Relaxed surfaces of AuRh2Sn4 (C2/m)

Miller indices refer to the conventional cell with roughly a = 12.7 Å, b = 4.2 Å, c = 5.5 Å, beta = 102.8°. A slab's termination, or an adsorbate's site, needn't be the most stable one. Unless it was free, the lattice is the bulk crystal's, which may come from another functional.

A (20-1) slab (3 Au, 6 Rh and 12 Sn atoms), relaxed in r2SCAN:
21
Lattice="4.3358 0 0 2.1679 7.3564 0 0 0 27.4967" pbc="T T F"
Sn 4.336 7.305 7.275
Sn 2.168 4.721 8.406
Rh 4.336 0.114 8.823
Au 4.336 2.935 9.127
Rh 4.336 5.733 9.713
Sn 2.168 1.258 9.968
Sn 2.168 6.291 11.238
Sn 4.336 4.087 11.764
Sn 2.168 1.739 12.817
Rh 2.168 4.578 13.438
Au 0 0 13.748
Rh 4.336 2.778 14.059
Sn 4.336 5.617 14.68
Sn 2.168 3.27 15.732
Sn 4.336 1.066 16.259
Sn 4.336 6.099 17.528
Rh 2.168 1.623 17.783
Au 2.168 4.421 18.37
Rh 2.168 7.242 18.674
Sn 4.336 2.635 19.091
Sn 2.168 0.051 20.221

A (510) slab (5 Au, 10 Rh and 20 Sn atoms), relaxed in r2SCAN:
35
Lattice="5.4241 0 0 -1.4329 12.4772 0 0 0 23.3186" pbc="T T F"
Sn 0.065 3.558 7.189
Sn 2.356 6.151 7.155
Sn 4.071 8.687 7.307
Rh 1.319 8.653 7.398
Sn 1.072 11.269 7.426
Rh -0.369 6.208 7.471
Au 3.986 0.999 7.598
Sn -1.039 12.231 9.302
Sn 2.403 2.364 9.358
Rh 1.355 4.874 9.422
Au 2.604 9.898 9.489
Sn 4.058 5.034 9.622
Rh 5.102 2.542 9.712
Sn 0.88 7.506 9.694
Sn 4.229 8.479 11.438
Sn 1.036 11.042 11.512
Rh 1.385 1.099 11.56
Au 2.558 6.121 11.659
Sn 4.08 1.2 11.806
Rh 3.732 11.143 11.758
Sn 0.888 3.763 11.881
Sn 4.237 4.737 13.625
Rh 0.015 9.701 13.606
Sn 1.058 7.208 13.697
Au 2.513 2.345 13.83
Rh 3.761 7.368 13.896
Sn 0.731 0.011 14.017
Sn 2.714 9.878 13.961
Au 1.131 11.244 15.721
Rh 0.061 6.035 15.847
Sn 4.045 0.973 15.893
Rh 3.798 3.589 15.921
Sn 1.046 3.555 16.011
Sn -0.372 8.684 16.13
Sn 2.76 6.091 16.163

A (001) slab (6 Au, 12 Rh and 24 Sn atoms), relaxed in r2SCAN:
42
Lattice="6.7038 0 0 -2.8043 8.2056 0 0 0 30.1916" pbc="T T F"
Au 0.228 0.066 7.681
Sn 2.727 0.914 7.976
Sn 1.366 5.068 7.972
Sn 5.362 1.948 8.993
Rh 3.141 3.357 8.984
Sn 4.058 5.846 9.015
Rh 1.814 7.502 8.961
Sn 1.039 2.667 10.53
Sn -0.327 6.737 10.512
Rh 3.306 1.118 10.779
Rh 1.942 5.255 10.794
Sn 4.005 3.646 11.505
Sn 2.633 7.784 11.463
Au 1.156 0.408 12.419
Au -0.237 4.491 12.414
Sn 3.595 1.215 13.459
Sn 2.198 5.345 13.464
Rh 4.353 3.777 14.187
Rh 2.947 7.882 14.182
Sn -0.106 2.255 14.296
Sn -1.5 6.361 14.281
Sn 2.182 3.036 15.896
Sn 0.772 7.136 15.911
Rh 4.427 1.515 16.005
Rh 3.028 5.615 16.009
Sn 5.185 4.076 16.733
Sn 3.777 8.152 16.728
Au 2.313 0.8 17.777
Au 0.92 4.883 17.773
Sn 4.775 1.645 18.687
Sn 3.342 5.713 18.728
Rh 0.134 0.037 19.397
Rh -1.23 4.174 19.413
Sn 1.037 2.624 19.661
Sn -0.401 6.76 19.679
Rh 5.639 1.934 21.207
Sn 3.417 3.343 21.199
Rh 4.161 5.995 21.231
Sn 1.917 7.652 21.177
Sn 0.71 0.224 22.219
Sn -0.651 4.377 22.216
Au 1.847 5.225 22.51

A (100) slab (3 Au, 6 Rh and 12 Sn atoms), relaxed in r2SCAN with the first 9 atoms held:
21
Lattice="4.3358 0 0 0 5.4241 0 0 0 31.8668" pbc="T T F"
Sn 0 2.319 12.338
Au 2.168 3.991 13.35
Sn 0 0.239 14.362
Sn 2.168 2.451 15.636
Rh 2.168 5.148 15.956
Rh 0 1.402 16.923
Sn 0 4.099 17.243
Sn 2.168 0.886 18.517
Au 0 2.558 19.529
Au 0 0.145 7.346
Sn 2.168 1.817 8.107
Sn 0 3.877 9.417
Rh 0 1.134 9.938
Rh 2.168 2.846 10.667
Sn 2.168 0.085 11.06
Sn 2.168 4.226 20.543
Sn 0 1.037 21.838
Rh 0 3.752 22.101
Rh 2.168 0.007 23.127
Sn 2.168 2.671 23.445
Sn 0 4.921 24.664
